Relaxed structures from a DFT study of WF6 adsorbed on hydroxylated α-Al2O3(0001), with 15.3 bridging OH per nm²

They can include metastable forms and reference structures, such as a clean host or a free molecule. Learned potentials proposed many of the starting structures, and made any amorphous part.

A slab (Al49F6H21O84W), relaxed in r2SCAN+rVV10 with the first 35 atoms held:
161
Lattice="12.5758 0 0 -6.2879 10.891 0 0 0 28" pbc="T T F"
Al 0.001 0 5
Al 8.085 1.556 5
Al 3.594 3.112 5
Al -0.897 4.668 5
Al 7.187 6.224 5
Al 2.696 7.78 5
Al -1.796 9.335 5
O 11.002 0.59 5.137
O 1.299 1.069 5.137
O 3.871 1.453 5.137
O 6.511 2.146 5.137
O 9.383 2.625 5.137
O -0.621 3.009 5.137
O 2.019 3.702 5.137
O 4.892 4.181 5.137
O 7.464 4.565 5.137
O -2.472 5.258 5.137
O 0.401 5.737 5.137
O 2.972 6.121 5.137
O 5.612 6.814 5.137
O -4.091 7.293 5.137
O -1.519 7.677 5.137
O 1.121 8.369 5.137
O 3.994 8.848 5.137
O 6.565 9.233 5.137
O -3.37 9.925 5.137
O -0.498 10.404 5.137
O 2.074 10.789 5.137
Al 5.391 1.038 6.002
Al 0.899 2.594 6.002
Al 8.984 4.149 6.002
Al 4.492 5.705 6.002
Al 0.001 7.261 6.002
Al -4.49 8.817 6.002
Al 3.594 10.373 6.002
Al 2.696 0.52 6.279
Al 10.778 2.076 6.278
Al 6.289 3.632 6.283
Al 1.799 5.188 6.279
Al -2.695 6.741 6.283
Al 5.39 8.296 6.282
Al 0.902 9.854 6.28
O 4.279 0.06 7.286
O 6.786 0.552 7.284
O 9.595 0.93 7.277
O -0.224 1.624 7.268
O 2.297 2.115 7.274
O 5.104 2.484 7.279
O 7.868 3.177 7.278
O 10.38 3.672 7.275
O 0.61 4.046 7.277
O 3.377 4.731 7.277
O 5.893 5.226 7.279
O 8.7 5.604 7.278
O -1.114 6.292 7.28
O 1.4 6.779 7.274
O 4.211 7.153 7.276
O 6.975 7.847 7.281
O -3.092 8.349 7.292
O -0.278 8.716 7.285
O 2.481 9.397 7.279
O 4.99 9.892 7.272
O -4.767 10.271 7.29
Al 12.56 0 8.141
Al -1.784 9.334 8.148
Al 8.088 1.557 8.15
Al 3.593 3.115 8.152
Al -0.907 4.67 8.154
Al 7.19 6.224 8.158
Al 2.703 7.77 8.151
Al 5.397 1.04 8.613
Al 0.88 2.62 8.593
Al 8.98 4.149 8.615
Al 4.497 5.698 8.617
Al 0.008 7.249 8.612
Al -4.491 8.818 8.621
Al 3.586 10.365 8.614
O 1.065 0.98 9.42
O 1.32 8.246 9.45
O 8.354 0.115 9.465
O 11.174 0.47 9.467
O 3.867 1.643 9.459
O 6.703 2.034 9.458
O 9.198 2.514 9.459
O -0.631 3.232 9.458
O 2.21 3.573 9.461
O 4.709 4.059 9.459
O 7.467 4.793 9.465
O -2.288 5.145 9.465
O 0.221 5.622 9.464
O 2.978 6.333 9.462
O 5.804 6.701 9.465
O 8.308 7.195 9.471
O -1.525 7.896 9.451
O 3.816 8.735 9.463
O 6.563 9.461 9.456
O -3.15 9.852 9.519
O -0.693 10.308 9.519
Al 2.594 0.567 10.263
Al 10.773 2.067 10.392
Al 6.3 3.636 10.405
Al 1.81 5.167 10.394
Al -2.692 6.729 10.409
Al 5.398 8.292 10.394
Al 0.932 9.825 10.383
Al 12.542 0.011 10.725
Al 8.059 1.579 10.717
Al 3.606 3.113 10.738
Al -0.914 4.678 10.725
Al 7.171 6.244 10.736
Al 2.687 7.783 10.726
Al -1.769 9.288 10.72
O 2.525 1.917 11.547
O 5.148 2.67 11.533
O -0.219 8.822 11.52
O -4.724 10.465 11.495
O 6.899 0.442 11.599
O 9.588 1.089 11.566
O -0.427 1.536 11.612
H 0.302 2.178 11.642
O 7.672 3.095 11.619
O 10.523 3.55 11.597
O 0.628 4.184 11.565
O 3.167 4.627 11.623
O 6.035 5.122 11.598
O 8.712 5.779 11.577
O -1.318 6.197 11.617
O 1.557 6.651 11.602
O 4.227 7.32 11.567
O 6.773 7.773 11.621
O -2.932 8.242 11.599
H 7.532 8.379 11.644
O 2.283 9.317 11.609
O 5.152 9.775 11.616
H 8.431 3.7 11.66
H 3.928 5.23 11.674
H -0.569 6.814 11.662
H 3.036 9.93 11.656
H 5.373 0.363 11.813
O -1.817 10.794 12.085
H -4.558 10.562 12.438
H 7.197 0.183 12.482
H 9.742 1.315 12.483
H 2.63 1.762 12.493
H 5.328 2.632 12.474
H -1.715 3.293 12.458
H 0.794 4.429 12.476
H 6.332 4.829 12.462
H 8.884 6.003 12.492
H 1.909 6.391 12.456
H 4.395 7.539 12.483
H -2.656 8.045 12.501
H -0.015 8.919 12.454
H 5.51 9.505 12.465
F -3.66 10.075 13.893
F 5.464 1.434 13.997
F -0.027 10.217 14.011
W -1.88 10.742 14.042
F 3.206 1.348 14.125
F -1.796 8.83 14.055
F -1.859 10.719 15.88

A slab (Al49F6H21O84W), relaxed in r2SCAN+rVV10 with the first 35 atoms held:
161
Lattice="12.5758 0 0 -6.2879 10.891 0 0 0 28" pbc="T T F"
Al 0.001 0 5
Al 8.085 1.556 5
Al 3.594 3.112 5
Al -0.897 4.668 5
Al 7.187 6.224 5
Al 2.696 7.78 5
Al -1.796 9.335 5
O 11.002 0.59 5.137
O 1.299 1.069 5.137
O 3.871 1.453 5.137
O 6.511 2.146 5.137
O 9.383 2.625 5.137
O -0.621 3.009 5.137
O 2.019 3.702 5.137
O 4.892 4.181 5.137
O 7.464 4.565 5.137
O -2.472 5.258 5.137
O 0.401 5.737 5.137
O 2.972 6.121 5.137
O 5.612 6.814 5.137
O -4.091 7.293 5.137
O -1.519 7.677 5.137
O 1.121 8.369 5.137
O 3.994 8.848 5.137
O 6.565 9.233 5.137
O -3.37 9.925 5.137
O -0.498 10.404 5.137
O 2.074 10.789 5.137
Al 5.391 1.038 6.002
Al 0.899 2.594 6.002
Al 8.984 4.149 6.002
Al 4.492 5.705 6.002
Al 0.001 7.261 6.002
Al -4.49 8.817 6.002
Al 3.594 10.373 6.002
Al 2.696 0.519 6.281
Al 10.78 2.075 6.281
Al 6.289 3.631 6.281
Al 1.797 5.187 6.281
Al -2.694 6.743 6.281
Al 5.39 8.299 6.281
Al 0.899 9.854 6.281
O 4.275 0.066 7.281
O 6.789 0.559 7.278
O 9.598 0.933 7.279
O -0.216 1.621 7.281
O 2.297 2.115 7.278
O 5.106 2.489 7.279
O 7.869 3.177 7.281
O 10.382 3.671 7.278
O 0.615 4.045 7.279
O 3.377 4.733 7.281
O 5.89 5.227 7.278
O 8.699 5.601 7.279
O -1.115 6.289 7.28
O 1.399 6.783 7.278
O 4.208 7.156 7.279
O 6.97 7.845 7.281
O -3.092 8.339 7.278
O -0.284 8.712 7.279
O 2.479 9.401 7.28
O 4.992 9.894 7.279
O -4.775 10.268 7.279
Al 8.086 1.554 8.151
Al 3.594 3.11 8.151
Al -0.897 4.667 8.15
Al 7.187 6.222 8.151
Al 2.695 7.778 8.151
Al -1.795 9.334 8.151
Al -6.287 10.89 8.152
Al 5.387 1.038 8.611
Al 0.895 2.594 8.612
Al 8.98 4.15 8.611
Al 4.488 5.707 8.611
Al -0.003 7.262 8.611
Al -4.494 8.818 8.612
Al 3.591 10.373 8.612
O 8.36 0.12 9.464
O 11.186 0.478 9.468
O 1.112 0.965 9.467
O 3.867 1.677 9.462
O 6.696 2.034 9.466
O 9.197 2.52 9.466
O -0.624 3.232 9.463
O 2.202 3.59 9.47
O 4.705 4.077 9.467
O 7.462 4.788 9.464
O -2.289 5.146 9.467
O 0.212 5.632 9.464
O 2.968 6.343 9.463
O 5.796 6.701 9.467
O 8.298 7.188 9.467
O -1.522 7.9 9.464
O 1.304 8.258 9.467
O 3.806 8.743 9.466
O 6.564 9.456 9.464
O -3.187 9.813 9.468
O -0.685 10.3 9.466
Al 2.696 0.519 10.387
Al 10.78 2.074 10.387
Al 6.29 3.629 10.385
Al 1.795 5.185 10.387
Al -2.694 6.741 10.387
Al 5.391 8.297 10.387
Al 0.899 9.853 10.387
Al 12.554 0.021 10.724
Al 8.063 1.576 10.722
Al 3.572 3.132 10.722
Al -0.921 4.688 10.721
Al 7.164 6.244 10.723
Al 2.673 7.8 10.723
Al -1.82 9.355 10.722
O 6.939 0.444 11.612
H 4.823 0.6 11.645
O 9.604 1.099 11.568
O -0.423 1.542 11.63
O 2.452 2.001 11.617
O 5.117 2.651 11.555
O 7.662 3.097 11.629
O -2.046 3.555 11.61
H 8.416 3.711 11.65
O 0.619 4.213 11.568
O 3.175 4.657 11.63
O 6.04 5.11 11.612
H 3.926 5.276 11.631
O 8.705 5.767 11.568
O -1.322 6.209 11.628
O 1.541 6.669 11.603
H -0.568 6.824 11.648
O 4.216 7.32 11.56
O 6.762 7.764 11.63
O -2.944 8.223 11.611
O -0.278 8.88 11.569
O 2.271 9.32 11.63
O 5.139 9.779 11.608
O -4.768 10.436 11.569
O -2.219 10.877 11.628
H 0.328 2.159 11.652
H 7.515 8.38 11.653
H 3.026 9.933 11.651
H 7.34 0.155 12.435
H 2.863 1.709 12.434
H -1.649 3.271 12.436
H 6.442 4.818 12.433
H 1.905 6.391 12.446
H -2.546 7.937 12.436
H 5.527 9.491 12.438
H 9.772 1.359 12.473
H 5.295 2.866 12.47
H 0.771 4.486 12.472
H 8.873 6.027 12.473
H 4.399 7.536 12.473
H -0.114 9.144 12.473
H -4.603 10.699 12.474
F 3.785 3.227 14.244
F 4.224 5.823 14.235
F 1.768 4.944 14.329
W 3.305 4.649 15.305
F 4.82 4.382 16.311
F 2.371 3.495 16.391
F 2.843 6.037 16.419
